Relaxed structures from a DFT study of Zn in place of Li at the 180° domain wall on (11-20) in R3c LiNbO3

They can include metastable forms and reference structures, such as a clean host or a free molecule. Learned potentials proposed many of the starting structures, and made any amorphous part.

The defect with the wall at one place (Li43Nb44O132Zn, charge +1), relaxed in r2SCAN+rVV10:
220
Lattice="9.2254 2.9541 0 -9.2254 5.9081 0 4.6119 1.4767 28.1051" pbc="T T T"
O -1.566 2.249 0.293
O 3.062 4.886 0.339
O -6.181 5.206 0.294
O -1.553 7.839 0.335
O 3.15 2.037 0.627
O -1.461 4.989 0.626
Nb -2.814 3.514 1.309
Nb 4.105 3.52 1.257
Li 0.195 3.565 1.332
Li 7.063 3.567 1.301
Nb -7.421 6.461 1.307
Li -4.42 6.517 1.328
Nb -0.515 6.48 1.258
Li 2.451 6.523 1.305
O 5.473 4.979 1.958
O 0.857 7.93 1.957
O 5.46 2.267 2.207
O 0.847 5.222 2.207
O 0.876 1.923 2.266
O -3.737 4.88 2.266
O -1.423 3.388 2.824
O -6.036 6.342 2.826
O 3.181 3.747 2.923
O -1.433 6.697 2.923
O 7.788 3.5 3.163
O 3.176 6.456 3.165
Nb -0.525 2.032 3.826
Li 2.486 2.07 3.817
Nb -5.139 4.986 3.833
Li -2.127 5.022 3.82
Nb 1.777 4.987 3.841
Li 4.761 4.983 3.843
Nb -2.836 7.943 3.845
Li 0.149 7.936 3.842
O 0.876 3.486 4.504
O -3.737 6.441 4.505
O 0.875 0.77 4.739
O -3.736 3.727 4.739
O 5.511 3.392 4.83
O 0.9 6.346 4.831
O 3.205 4.868 5.387
O -1.407 7.822 5.385
O -1.43 2.25 5.477
O -6.043 5.203 5.481
O 3.182 2.009 5.712
O -1.43 4.963 5.712
Nb -2.83 3.505 6.385
Li 0.182 3.545 6.398
Nb 4.081 3.51 6.377
Li 7.069 3.504 6.375
Nb -7.447 6.463 6.384
Li -4.43 6.501 6.397
Nb -0.528 6.463 6.374
Li 2.455 6.457 6.375
O 5.481 4.978 7.053
O 0.869 7.933 7.054
O 5.487 2.268 7.293
O 0.874 5.223 7.294
O 0.884 1.911 7.393
O -3.729 4.863 7.393
O -1.43 3.4 7.952
O 3.151 3.744 8.01
O -6.043 6.356 7.953
O -1.46 6.699 8.008
O 7.778 3.5 8.259
O 3.165 6.455 8.26
Nb -0.503 2.032 8.908
Li 2.497 2.089 8.888
Nb -5.116 4.99 8.901
Li -2.11 5.041 8.885
Li 4.752 5.044 8.913
Li 0.142 7.999 8.916
Nb 1.793 5.002 8.964
Nb -2.817 7.953 8.961
O 0.843 3.513 9.592
O -3.767 6.465 9.591
O 5.365 3.409 9.878
O 9.964 3.728 9.925
O 0.751 6.364 9.88
O 5.354 6.678 9.924
O 3.075 4.845 10.513
O -1.538 7.798 10.513
O 7.686 5.165 10.555
O 3.076 8.12 10.553
O 2.97 2.107 10.843
O -1.64 5.058 10.843
Nb -2.598 3.562 11.44
Nb -7.201 6.513 11.447
Li 1.327 3.54 11.538
Li 8.285 3.522 11.507
Nb 4.322 3.595 11.5
Li -3.289 6.496 11.537
Nb -0.294 6.549 11.506
Li 3.667 6.477 11.509
O 5.258 5.081 12.171
O 0.646 8.035 12.171
O 0.671 1.885 12.434
O -3.943 4.84 12.428
O 5.234 2.225 12.482
O 0.623 5.179 12.485
O 2.928 3.716 13.04
O -1.687 6.668 13.038
O -1.687 3.346 13.148
O -6.299 6.306 13.145
O 7.56 3.605 13.379
O 2.943 6.56 13.381
Li 3.634 2.082 14.005
Li -0.999 5.029 14.012
Nb 2.03 5.066 14.028
Li 5.952 5.092 14.04
Nb 8.939 5.09 14.027
Nb -2.584 8.022 14.028
Li 1.336 8.038 14.043
Nb 4.337 8.036 14.033
O 0.607 3.63 14.719
O -4.004 6.586 14.716
O 5.241 3.409 14.945
O 0.618 6.355 14.95
O 9.807 3.723 15.073
O 5.203 6.682 15.059
O 7.513 5.198 15.629
O 2.898 8.151 15.617
O 2.901 4.857 15.694
O -1.709 7.814 15.686
O 2.925 2.157 15.915
O -1.705 5.105 15.932
Nb 11.243 3.612 16.537
Li 1.326 3.611 16.593
Nb 4.346 3.599 16.583
Li 8.234 3.569 16.589
Nb -0.307 6.51 16.574
Li 3.601 6.541 16.598
Nb 6.616 6.532 16.582
Li -3.302 6.556 16.609
O 5.202 5.12 17.279
O 0.571 8.058 17.292
O 9.829 4.893 17.522
O 5.203 7.841 17.515
O 5.193 2.256 17.584
O 0.584 5.211 17.592
O 2.898 3.719 18.164
O -1.726 6.694 18.164
O 2.852 9.292 18.249
O 7.503 6.365 18.256
O 7.513 3.645 18.491
O 2.864 6.595 18.508
Nb 8.903 5.11 19.131
Li 3.613 2.099 19.155
Nb 6.627 2.124 19.161
Nb 2.021 5.019 19.167
Li -1.013 5.104 19.169
Li 5.904 5.074 19.177
Zn 1.257 8.032 19.171
Nb 4.334 8.027 19.16
O 0.585 3.659 19.833
O -4.035 6.599 19.825
O 5.197 3.403 20.063
O 9.789 3.733 20.135
O 0.571 6.38 20.061
O 5.187 6.691 20.158
O 7.501 5.219 20.726
O 2.85 8.179 20.716
O 2.904 4.881 20.807
O -1.707 7.841 20.797
O 2.89 2.164 21.052
O -1.722 5.116 21.054
Li 1.316 3.589 21.738
Nb 4.336 3.589 21.73
Li 8.231 3.606 21.703
Li -3.305 6.538 21.727
Nb 6.634 6.55 21.732
Li 3.612 6.561 21.714
Nb 11.246 3.63 21.78
Nb -0.311 6.542 21.774
O 5.218 5.107 22.389
O 0.605 8.059 22.384
O 9.814 4.856 22.619
O 5.201 7.819 22.629
O 5.21 2.242 22.701
O 0.598 5.196 22.699
O 2.898 3.729 23.266
O -1.717 6.683 23.265
O 7.538 6.355 23.372
O 2.935 9.323 23.384
O 7.528 3.63 23.601
O 2.911 6.593 23.607
Li 3.66 2.147 24.281
Nb 6.631 2.139 24.291
Li 5.919 5.035 24.293
Li -0.967 5.084 24.283
Nb 2.038 5.078 24.283
Nb 8.931 5.072 24.302
Li 1.312 7.976 24.305
Nb 4.343 8.014 24.299
O 0.636 3.605 24.935
O -3.973 6.556 24.945
O 5.231 3.352 25.176
O 0.615 6.304 25.176
O 9.847 3.719 25.276
O 5.237 6.663 25.281
O 7.547 5.178 25.837
O 2.93 8.133 25.839
O 2.974 4.843 25.896
O -1.641 7.796 25.893
O 12.178 5.083 26.149
O 7.564 8.034 26.152
Li 1.36 3.526 26.811
Li 8.243 3.54 26.788
Li -3.248 6.48 26.813
Li 3.625 6.496 26.787
Nb 6.626 6.552 26.828
Nb 2.014 9.505 26.814
Nb 4.322 3.565 26.881
Nb -0.285 6.52 26.867
O 5.28 5.059 27.481
O 0.663 8.017 27.477
O 5.377 2.212 27.768
O 9.994 4.845 27.807
O 0.765 5.168 27.768
O 5.382 7.795 27.806

The defect with the wall at one place (Li43Nb44O132Zn, charge +1), relaxed in r2SCAN+rVV10:
220
Lattice="9.2254 2.9541 0 -9.2254 5.9081 0 4.6119 1.4767 28.1051" pbc="T T T"
O -1.577 2.273 0.297
O 3.037 4.907 0.338
O -6.189 5.228 0.296
O -1.577 7.861 0.337
O 3.138 2.059 0.626
O -1.473 5.011 0.626
Nb 4.094 3.557 1.224
Nb -0.526 6.513 1.23
Nb -2.823 3.522 1.283
Li 0.172 3.578 1.32
Li 7.057 3.595 1.291
Nb -7.435 6.477 1.287
Li -4.44 6.53 1.32
Li 2.437 6.549 1.29
O 5.465 4.99 1.955
O 0.852 7.944 1.955
O 5.441 2.277 2.211
O 0.828 5.232 2.217
O 0.875 1.938 2.268
O -3.736 4.892 2.266
O -1.43 3.402 2.824
O -6.041 6.358 2.821
O 3.185 3.77 2.931
O -1.427 6.72 2.929
O 7.78 3.512 3.166
O 3.163 6.466 3.163
Nb -0.532 2.052 3.811
Li 2.496 2.087 3.794
Nb -5.143 5.004 3.809
Li -2.135 5.037 3.788
Nb 1.783 4.983 3.811
Li 4.772 4.98 3.823
Nb -2.84 7.943 3.815
Li 0.161 7.942 3.825
O 0.891 3.488 4.502
O -3.723 6.439 4.499
O 0.88 0.762 4.734
O -3.743 3.708 4.73
O 5.52 3.388 4.842
O 0.916 6.348 4.855
O 3.21 4.873 5.412
O -1.401 7.828 5.401
O -1.402 2.261 5.478
O -6.017 5.212 5.47
O 3.202 2.012 5.717
O -1.426 4.96 5.699
Nb -0.521 6.46 6.321
Nb 1.806 0.607 6.356
Nb -2.849 3.517 6.366
Li 0.173 3.506 6.376
Nb 4.108 3.539 6.365
Li 7.122 3.531 6.384
Li -4.426 6.468 6.389
Li 2.492 6.504 6.374
O 5.523 4.95 7.063
O 0.928 7.92 7.076
O 5.521 2.228 7.299
O 0.895 5.176 7.305
O 0.914 1.905 7.375
O -3.694 4.861 7.369
O -1.399 3.397 7.947
O -6 6.331 7.948
O 3.222 3.707 8.04
O -1.353 6.686 8.034
O 7.86 3.474 8.291
O 3.211 6.426 8.276
Nb -0.522 2.099 8.95
Nb -5.128 4.993 8.944
Li -2.117 5.02 8.938
Nb 1.82 4.961 8.914
Nb -2.836 7.953 8.942
Li 2.515 2.013 8.953
Li 4.819 4.998 8.96
Zn 0.243 7.947 8.954
O 0.914 3.458 9.615
O -3.691 6.426 9.608
O 10.153 3.69 9.846
O 5.528 6.669 9.846
O 5.536 3.379 9.941
O 0.935 6.338 9.918
O 3.223 4.851 10.51
O -1.352 7.801 10.501
O 7.821 5.19 10.59
O 3.207 8.138 10.582
O 3.221 1.999 10.838
O -1.392 4.954 10.837
Li 0.183 3.526 11.522
Nb 4.09 3.521 11.516
Li 7.112 3.509 11.497
Li -4.423 6.487 11.509
Li 2.497 6.467 11.485
Nb 6.388 6.483 11.513
Nb -0.522 6.442 11.563
Nb 1.81 9.437 11.557
O 5.506 4.964 12.172
O 0.894 7.919 12.169
O 5.524 2.252 12.414
O 0.91 5.213 12.402
O 0.901 1.921 12.482
O -3.712 4.874 12.485
O -1.399 3.386 13.049
O -6.011 6.341 13.05
O 3.187 3.715 13.156
O -1.435 6.656 13.168
O 7.813 3.478 13.391
O 3.197 6.441 13.386
Li 2.462 2.034 14.069
Nb 6.383 2.056 14.083
Li -2.159 4.97 14.065
Nb 1.792 4.999 14.083
Li 4.807 5.035 14.078
Nb 8.687 4.992 14.068
Nb 4.092 7.933 14.075
Li 0.188 8.002 14.088
O 0.864 3.511 14.719
O -3.753 6.468 14.728
O 10.11 3.767 14.96
O 5.493 6.717 14.96
O 5.488 3.407 15.066
O 0.878 6.352 15.059
O 3.178 4.892 15.622
O -1.431 7.846 15.623
O 7.75 5.228 15.681
O 3.141 8.184 15.678
O 3.16 2.037 15.936
O -1.454 4.987 15.931
Nb 4.099 3.52 16.609
Li 0.139 3.59 16.595
Li 7.101 3.574 16.571
Li -4.479 6.544 16.597
Nb -0.515 6.473 16.597
Li 2.482 6.531 16.572
Nb 11.01 3.551 16.652
Nb 6.4 6.507 16.665
O 5.444 5.011 17.265
O 0.836 7.962 17.26
O 5.343 2.274 17.591
O 9.96 4.903 17.553
O 0.73 5.226 17.591
O 5.346 7.858 17.552
O 3.051 3.708 18.228
O 7.68 6.345 18.182
O -1.56 6.663 18.223
O 3.069 9.296 18.184
O 7.574 3.605 18.516
O 2.961 6.559 18.515
Nb 2.009 5.072 19.145
Nb -2.599 8.023 19.145
Li 3.662 2.071 19.193
Li -0.95 5.026 19.189
Li 5.918 5.03 19.221
Nb 8.926 5.081 19.198
Li 1.306 7.985 19.217
Nb 4.306 8.041 19.198
O 0.64 3.616 19.847
O -3.97 6.571 19.846
O 5.265 3.371 20.096
O 0.653 6.328 20.096
O 9.849 3.715 20.155
O 5.236 6.67 20.155
O 7.535 5.206 20.713
O 2.923 8.16 20.715
O 2.93 4.849 20.812
O -1.68 7.804 20.812
O 2.936 2.138 21.053
O -1.676 5.093 21.051
Li 1.35 3.613 21.732
Nb 4.335 3.608 21.73
Li 8.237 3.571 21.708
Nb 11.25 3.609 21.721
Li 3.625 6.524 21.706
Li -3.263 6.568 21.732
Nb -0.278 6.561 21.732
Nb 6.637 6.563 21.715
O 5.236 5.108 22.393
O 0.623 8.062 22.394
O 9.848 4.867 22.628
O 5.237 7.823 22.628
O 5.211 2.249 22.72
O 0.599 5.202 22.72
O 2.905 3.727 23.275
O -1.708 6.68 23.274
O 7.541 6.345 23.366
O 2.929 9.3 23.369
O 7.541 3.631 23.6
O 2.929 6.585 23.601
Li 3.655 2.137 24.262
Nb 6.64 2.131 24.263
Li 5.93 5.049 24.286
Li -0.959 5.091 24.263
Nb 2.028 5.085 24.264
Nb 8.941 5.09 24.274
Li 1.315 8.002 24.286
Nb 4.332 8.041 24.273
O 0.629 3.616 24.943
O -3.984 6.57 24.943
O 5.237 3.373 25.182
O 0.624 6.327 25.182
O 9.839 3.73 25.281
O 5.227 6.684 25.281
O 7.541 5.194 25.84
O 2.928 8.146 25.841
O 2.958 4.85 25.899
O -1.655 7.805 25.897
O 12.171 5.094 26.148
O 7.558 8.049 26.147
Li 1.356 3.55 26.802
Nb 4.316 3.595 26.85
Li 8.221 3.554 26.774
Nb 11.226 3.605 26.79
Li -3.258 6.503 26.804
Nb -0.298 6.55 26.849
Li 3.611 6.507 26.776
Nb 6.613 6.562 26.795
O 5.266 5.083 27.48
O 0.652 8.038 27.479
O 5.357 2.232 27.768
O 9.982 4.871 27.812
O 0.744 5.186 27.766
O 5.372 7.822 27.814

The defect with the wall at one place (Li43Nb44O132Zn, charge +1), relaxed in r2SCAN+rVV10:
220
Lattice="9.2254 2.9541 0 -9.2254 5.9081 0 4.6119 1.4767 28.1051" pbc="T T T"
O -1.584 2.269 0.3
O 3.036 4.901 0.339
O -6.197 5.223 0.3
O -1.576 7.855 0.34
O 3.13 2.05 0.627
O -1.483 5.005 0.628
Nb 4.085 3.544 1.235
Nb -0.525 6.497 1.236
Nb -2.826 3.513 1.29
Li 0.175 3.571 1.321
Li 7.045 3.583 1.294
Nb -7.44 6.468 1.29
Li -4.438 6.526 1.32
Li 2.432 6.537 1.292
O 5.455 4.987 1.959
O 0.843 7.942 1.96
O 5.436 2.273 2.21
O 0.823 5.227 2.21
O 0.86 1.933 2.272
O -3.752 4.887 2.271
O -1.441 3.401 2.829
O -6.054 6.357 2.829
O 3.17 3.761 2.925
O -1.443 6.716 2.926
O 7.769 3.514 3.164
O 3.155 6.469 3.162
Nb -0.537 2.046 3.809
Li 2.475 2.084 3.806
Nb -5.151 5.001 3.807
Li -2.136 5.039 3.803
Nb 1.768 4.986 3.825
Li 4.748 4.981 3.831
Nb -2.846 7.939 3.823
Li 0.136 7.935 3.832
O 0.871 3.489 4.505
O -3.743 6.443 4.505
O 0.858 0.769 4.742
O -3.755 3.723 4.737
O 5.506 3.394 4.834
O 0.893 6.347 4.836
O 3.199 4.874 5.388
O -1.415 7.827 5.391
O -1.429 2.261 5.482
O -6.044 5.213 5.48
O 3.17 2.015 5.714
O -1.44 4.968 5.711
Nb -2.838 3.503 6.359
Li 0.183 3.541 6.385
Nb 4.085 3.517 6.354
Li 7.066 3.513 6.364
Nb -7.449 6.451 6.364
Li -4.433 6.497 6.386
Nb -0.53 6.471 6.356
Li 2.455 6.463 6.365
O 5.485 4.978 7.051
O 0.87 7.929 7.056
O 5.482 2.264 7.297
O 0.868 5.215 7.3
O 0.887 1.903 7.403
O -3.728 4.861 7.395
O -1.433 3.405 7.96
O 3.163 3.753 8.01
O -6.043 6.358 7.956
O -1.457 6.699 8.009
O 7.778 3.504 8.258
O 3.164 6.455 8.263
Nb -0.507 2.046 8.884
Li 2.509 2.1 8.853
Nb -5.116 4.996 8.888
Li -2.121 5.041 8.873
Nb 1.803 4.989 8.948
Li 4.758 5.038 8.897
Nb -2.808 7.939 8.945
Li 0.141 7.985 8.912
O 0.853 3.501 9.592
O -3.764 6.46 9.593
O 5.38 3.412 9.877
O 9.957 3.702 9.939
O 0.759 6.357 9.884
O 5.359 6.668 9.923
O 3.074 4.836 10.525
O -1.531 7.795 10.507
O 7.695 5.166 10.557
O 3.081 8.119 10.552
O 2.985 2.105 10.825
O -1.644 5.057 10.841
Nb -2.613 3.54 11.427
Nb -7.204 6.53 11.399
Li 8.284 3.508 11.503
Li 1.334 3.553 11.528
Nb 4.342 3.594 11.485
Li -3.303 6.496 11.545
Nb -0.32 6.505 11.478
Li 3.633 6.478 11.516
O 5.267 5.081 12.183
O 0.63 8.025 12.191
O 0.675 1.891 12.433
O -3.949 4.838 12.426
O 5.226 2.221 12.479
O 0.621 5.183 12.488
O 2.932 3.7 13.041
O -1.692 6.678 13.036
O -1.683 3.363 13.144
O -6.336 6.282 13.15
O 7.56 3.609 13.375
O 2.92 6.555 13.394
Li 3.62 2.06 14.028
Nb 2.035 5.014 14.042
Li -1.005 5.067 14.039
Nb 8.918 5.118 14.012
Nb -2.589 8.03 14.038
Nb 4.356 8.022 14.044
Li 5.942 5.086 14.069
Zn 1.289 8.047 14.068
O 0.61 3.645 14.729
O -4.008 6.582 14.718
O 5.232 3.396 14.949
O 0.609 6.377 14.948
O 9.8 3.726 15.041
O 5.199 6.677 15.06
O 7.519 5.202 15.616
O 2.872 8.159 15.616
O 2.911 4.858 15.696
O -1.7 7.816 15.681
O 2.915 2.151 15.937
O -1.697 5.104 15.938
Li 1.331 3.591 16.619
Nb 4.348 3.585 16.607
Li 8.245 3.589 16.582
Li -3.291 6.539 16.608
Nb -0.294 6.537 16.646
Li 3.623 6.543 16.599
Nb 6.647 6.539 16.609
Nb 11.257 3.619 16.653
O 5.22 5.104 17.274
O 0.604 8.057 17.27
O 9.831 4.866 17.506
O 5.219 7.826 17.516
O 5.218 2.244 17.591
O 0.607 5.197 17.589
O 2.912 3.725 18.167
O -1.703 6.678 18.165
O 7.527 6.346 18.26
O 2.922 9.314 18.271
O 7.527 3.629 18.497
O 2.911 6.591 18.503
Li 3.647 2.119 19.175
Li -0.981 5.056 19.176
Nb 2.043 5.063 19.168
Li 5.938 5.057 19.167
Nb 8.949 5.06 19.176
Nb -2.583 8.027 19.172
Li 1.327 7.999 19.18
Nb 4.354 8.006 19.175
O 0.613 3.625 19.821
O -3.997 6.578 19.829
O 5.218 3.385 20.066
O 0.601 6.336 20.064
O 9.835 3.722 20.153
O 5.225 6.668 20.159
O 7.532 5.198 20.732
O 2.916 8.153 20.732
O 2.925 4.872 20.809
O -1.689 7.825 20.805
O 2.912 2.15 21.057
O -1.702 5.101 21.059
Li 1.337 3.574 21.727
Nb 4.341 3.581 21.731
Li 8.26 3.58 21.724
Li -3.275 6.526 21.729
Nb -0.269 6.534 21.726
Li 3.642 6.536 21.724
Nb 6.652 6.536 21.728
Nb 2.04 9.49 21.722
O 5.232 5.097 22.387
O 0.616 8.054 22.382
O 9.834 4.856 22.633
O 5.222 7.807 22.634
O 5.219 2.235 22.704
O 0.607 5.189 22.703
O 2.91 3.726 23.27
O -1.704 6.681 23.269
O 7.541 6.348 23.379
O 2.928 9.302 23.376
O 7.532 3.629 23.608
O 2.919 6.583 23.607
Li 3.649 2.129 24.274
Li 5.926 5.036 24.291
Li -0.963 5.084 24.273
Nb 2.03 5.074 24.27
Nb 8.947 5.074 24.279
Nb -2.58 8.027 24.27
Li 1.312 7.992 24.287
Nb 4.331 8.03 24.279
O 0.632 3.611 24.941
O -3.982 6.565 24.94
O 5.228 3.361 25.18
O 0.615 6.315 25.18
O 9.838 3.719 25.284
O 5.224 6.674 25.285
O 7.538 5.186 25.846
O 2.926 8.141 25.846
O 2.958 4.846 25.9
O -1.654 7.8 25.9
O 12.165 5.09 26.152
O 7.552 8.044 26.152
Li 1.349 3.536 26.807
Li 8.228 3.548 26.781
Nb 11.227 3.597 26.804
Li -3.264 6.491 26.807
Li 3.615 6.503 26.781
Nb 6.614 6.551 26.801
Nb 4.314 3.583 26.852
Nb -0.298 6.536 26.853
O 5.262 5.072 27.482
O 0.65 8.026 27.482
O 5.352 2.223 27.769
O 9.977 4.858 27.813
O 0.74 5.176 27.769
O 5.364 7.813 27.814

The defect with the wall at one place (Li43Nb44O132Zn, charge +1), relaxed in r2SCAN+rVV10:
220
Lattice="9.2254 2.9541 0 -9.2254 5.9081 0 4.6119 1.4767 28.1051" pbc="T T T"
O -1.575 2.261 0.293
O 3.041 4.899 0.341
O -6.187 5.215 0.292
O -1.572 7.853 0.341
O 3.137 2.048 0.625
O -1.476 5.002 0.625
Nb 4.089 3.543 1.237
Nb -0.526 6.497 1.239
Nb -2.822 3.516 1.299
Li 0.171 3.568 1.321
Li 7.05 3.583 1.294
Nb -7.435 6.472 1.299
Li -4.44 6.522 1.321
Li 2.436 6.538 1.293
O 5.463 4.982 1.956
O 0.851 7.936 1.955
O 5.436 2.27 2.211
O 0.823 5.223 2.212
O 0.865 1.93 2.261
O -3.748 4.884 2.26
O -1.434 3.398 2.821
O -6.046 6.352 2.82
O 3.175 3.762 2.93
O -1.437 6.716 2.929
O 7.768 3.507 3.166
O 3.154 6.462 3.165
Nb -0.541 2.042 3.821
Li 2.483 2.08 3.809
Nb -5.152 4.995 3.819
Li -2.131 5.035 3.808
Nb 1.765 4.985 3.822
Li 4.758 4.98 3.828
Nb -2.852 7.943 3.826
Li 0.144 7.935 3.826
O 0.873 3.485 4.501
O -3.74 6.439 4.501
O 0.862 0.765 4.728
O -3.751 3.719 4.725
O 5.498 3.386 4.844
O 0.886 6.339 4.846
O 3.187 4.881 5.407
O -1.425 7.833 5.408
O -1.431 2.262 5.469
O -6.046 5.216 5.468
O 3.175 2.021 5.718
O -1.435 4.974 5.718
Nb 1.756 0.573 6.373
Nb -2.86 3.532 6.374
Li 0.149 3.534 6.382
Nb 4.069 3.535 6.368
Li 7.063 3.545 6.366
Li -4.469 6.486 6.382
Nb -0.535 6.486 6.359
Li 2.456 6.493 6.372
O 5.492 4.97 7.05
O 0.879 7.925 7.055
O 5.483 2.246 7.309
O 0.869 5.203 7.316
O 0.881 1.92 7.374
O -3.732 4.874 7.369
O -1.424 3.396 7.936
O -6.036 6.353 7.934
O 3.187 3.731 8.045
O -1.428 6.68 8.043
O 7.786 3.494 8.268
O 3.174 6.444 8.273
Nb -0.548 2.05 8.913
Li 2.458 2.049 8.902
Nb -5.171 5.007 8.925
Li -2.162 4.989 8.914
Nb 1.779 4.98 8.94
Li 4.783 5.02 8.923
Nb -2.819 7.915 8.919
Li 0.186 7.966 8.948
O 0.866 3.49 9.611
O -3.749 6.446 9.607
O 10.086 3.733 9.847
O 5.475 6.692 9.841
O 5.501 3.387 9.949
O 0.887 6.342 9.967
O 3.184 4.875 10.521
O -1.425 7.834 10.508
O 7.758 5.228 10.565
O 3.141 8.182 10.56
O 3.151 2.023 10.814
O -1.465 4.976 10.812
Nb 4.16 3.516 11.432
Li 7.158 3.556 11.438
Li 2.494 6.528 11.441
Li 0.133 3.572 11.471
Nb 11.02 3.602 11.49
Li -4.465 6.513 11.474
Nb -0.509 6.458 11.456
Nb 6.388 6.482 11.486
O 5.451 4.996 12.158
O 0.836 7.964 12.172
O 0.738 1.933 12.447
O -3.867 4.88 12.435
O 5.334 2.248 12.48
O 0.72 5.212 12.496
O -1.532 3.385 13.068
O 3.078 3.681 13.101
O -6.165 6.314 13.071
O -1.547 6.667 13.104
O 7.578 3.594 13.393
O 2.939 6.543 13.414
Nb 2.038 4.976 14
Nb -2.597 8.01 14.024
Li 3.677 2.043 14.062
Li 5.88 5.021 14.111
Li -0.931 5.06 14.078
Nb 8.863 5.123 14.076
Zn 1.256 7.981 14.1
Nb 4.33 8.024 14.07
O 0.644 3.618 14.744
O -3.972 6.557 14.735
O 5.267 3.365 14.983
O 9.831 3.696 15.013
O 0.632 6.332 14.986
O 5.222 6.654 15.039
O 7.529 5.202 15.598
O 2.884 8.163 15.581
O 2.919 4.839 15.698
O -1.689 7.797 15.696
O 2.935 2.137 15.934
O -1.681 5.088 15.939
Li 1.348 3.622 16.626
Nb 4.339 3.599 16.616
Li 8.22 3.564 16.594
Li 3.585 6.523 16.59
Li -3.282 6.569 16.621
Nb 6.625 6.567 16.624
Nb 11.247 3.635 16.651
Nb -0.298 6.544 16.659
O 5.229 5.105 17.281
O 0.617 8.056 17.274
O 9.836 4.863 17.492
O 5.226 7.823 17.506
O 5.207 2.249 17.61
O 0.596 5.195 17.61
O 2.905 3.719 18.172
O 7.532 6.34 18.248
O -1.711 6.67 18.175
O 2.93 9.305 18.254
O 7.53 3.626 18.495
O 2.914 6.587 18.499
Li 3.654 2.118 19.171
Li 5.942 5.047 19.172
Li -0.971 5.056 19.177
Nb 2.039 5.063 19.173
Nb 8.951 5.053 19.18
Nb -2.589 8.028 19.176
Li 1.332 7.992 19.181
Nb 4.35 8 19.183
O 0.613 3.615 19.824
O -3.999 6.568 19.831
O 5.219 3.382 20.071
O 9.841 3.717 20.143
O 0.604 6.333 20.069
O 5.23 6.664 20.151
O 7.537 5.196 20.724
O 2.92 8.151 20.724
O 2.925 4.872 20.811
O -1.691 7.825 20.807
O 2.914 2.146 21.053
O -1.7 5.096 21.056
Li 1.339 3.571 21.735
Nb 4.34 3.578 21.739
Li 8.257 3.577 21.729
Li -3.272 6.524 21.735
Nb -0.27 6.532 21.732
Li 3.64 6.533 21.729
Nb 6.656 6.535 21.732
Nb 2.044 9.491 21.728
O 5.237 5.095 22.386
O 0.622 8.052 22.38
O 9.837 4.848 22.63
O 5.226 7.801 22.63
O 5.219 2.231 22.703
O 0.607 5.186 22.703
O 2.91 3.724 23.267
O -1.704 6.678 23.266
O 7.55 6.346 23.375
O 2.937 9.3 23.373
O 7.535 3.627 23.606
O 2.922 6.582 23.606
Li 3.655 2.131 24.277
Li 5.928 5.026 24.295
Li -0.956 5.088 24.275
Nb 2.033 5.075 24.278
Nb 8.951 5.069 24.283
Nb -2.577 8.027 24.277
Li 1.313 7.981 24.29
Nb 4.337 8.023 24.282
O 0.64 3.603 24.94
O -3.974 6.557 24.94
O 5.232 3.352 25.178
O 0.619 6.306 25.177
O 9.844 3.712 25.282
O 5.231 6.667 25.282
O 7.546 5.183 25.844
O 2.933 8.137 25.844
O 2.969 4.842 25.896
O -1.643 7.796 25.897
O 7.558 8.038 26.149
O 12.169 5.084 26.151
Li 1.361 3.53 26.811
Li 8.233 3.543 26.783
Li -3.253 6.484 26.811
Li 3.622 6.497 26.784
Nb 6.618 6.549 26.804
Nb 2.006 9.501 26.803
Nb 4.321 3.572 26.863
Nb -0.292 6.526 26.864
O 5.271 5.066 27.48
O 0.658 8.021 27.48
O 5.365 2.214 27.765
O 9.981 4.852 27.813
O 0.752 5.168 27.765
O 5.369 7.806 27.813
